Relaxed structures: Fm-3m PbSe(111) on P-421m BaSe3(100)

2 cells of PbSe(111) on 1 of BaSe3(100), with [1-10] along [001]; the film is strained by −2.7% and −2.9% in the plane and +3.6% along its normal. The learned potential PET-MAD placed the film on the substrate, for up to three pairs of terminations. DFT then relaxed up to 6 Å on each side of the interface, with the rest of the substrate held and the rest of the film rigid, and the same atoms of each slab alone.

The interface (7 Ba, 14 Pb and 35 Se atoms), relaxed in r2SCAN+rVV10:
56
Lattice="4.2286 0 0 0 7.3075 0 0 0 64" pbc="T T F"
Se 2.107 2.006 6.543
Se 0.778 3.45 7.841
Ba 0.023 0.088 8.244
Se 2.08 4.957 9.237
Se 2.173 1.46 10.323
Ba 0.017 3.712 11.638
Se 3.495 0.042 11.72
Se 2.172 5.91 13.064
Se 2.056 2.256 13.923
Ba 0 0 15.32
Se 0.724 3.654 15.32
Se 2.056 5.051 16.718
Se 2.172 1.397 17.577
Se 3.504 0 18.974
Ba 0 3.654 18.974
Se 2.172 5.91 20.372
Se 2.056 2.256 21.23
Ba 0 0 22.628
Se 0.724 3.654 22.628
Se 2.056 5.051 24.025
Se 2.172 1.397 24.884
Se 3.51 7.288 26.237
Ba 0.001 3.626 26.316
Se 2.192 5.894 27.701
Se 2.03 2.282 28.529
Ba 0.078 0.04 29.718
Se 0.895 3.872 29.897
Se 2.279 5.918 31.794
Pb 2.819 3.086 32.146
Se 2.995 7.292 33.675
Se 0.732 3.577 34.074
Pb 0.877 1.111 35.587
Pb 2.868 4.901 35.776
Se 2.87 2.309 37.446
Se 0.751 5.972 37.602
Pb 0.756 3.535 39.361
Pb 2.87 7.189 39.361
Se 0.756 1.099 41.198
Se 2.87 4.753 41.198
Pb 2.87 2.317 43.036
Pb 0.756 5.971 43.036
Se 0.756 3.535 44.873
Se 2.87 7.189 44.873
Pb 0.756 1.099 46.711
Pb 2.87 4.753 46.711
Se 2.87 2.317 48.549
Se 0.756 5.971 48.549
Pb 0.756 3.535 50.386
Pb 2.87 7.189 50.386
Se 0.758 1.058 52.178
Se 2.873 4.785 52.272
Pb 0.761 5.987 53.983
Pb 2.874 2.36 54.182
Se 0.761 3.505 55.886
Se 2.874 7.219 56.036
Pb 0.761 1.219 57.423

The strained slab of Fm-3m PbSe(111) alone (14 Pb and 14 Se atoms), relaxed in r2SCAN+rVV10:
28
Lattice="4.2286 0 0 0 7.3075 0 0 0 38.4" pbc="T T F"
Pb 2.896 2.182 6.74
Se 0.782 3.542 8.063
Se 2.896 7.166 8.228
Pb 0.781 1.046 9.918
Pb 2.895 4.734 10.119
Se 0.78 5.956 11.804
Se 2.895 2.323 11.901
Pb 0.779 3.525 13.686
Pb 2.893 7.179 13.686
Se 0.779 1.089 15.524
Se 2.893 4.743 15.524
Pb 2.893 2.307 17.361
Pb 0.779 5.961 17.361
Se 0.779 3.525 19.199
Se 2.893 7.179 19.199
Pb 0.779 1.089 21.037
Pb 2.893 4.743 21.037
Se 2.893 2.307 22.874
Se 0.779 5.961 22.874
Pb 0.779 3.525 24.712
Pb 2.893 7.179 24.712
Se 0.781 1.048 26.504
Se 2.896 4.775 26.598
Pb 0.784 5.976 28.309
Pb 2.897 2.349 28.507
Se 0.784 3.494 30.211
Se 2.897 7.209 30.362
Pb 0.784 1.209 31.748
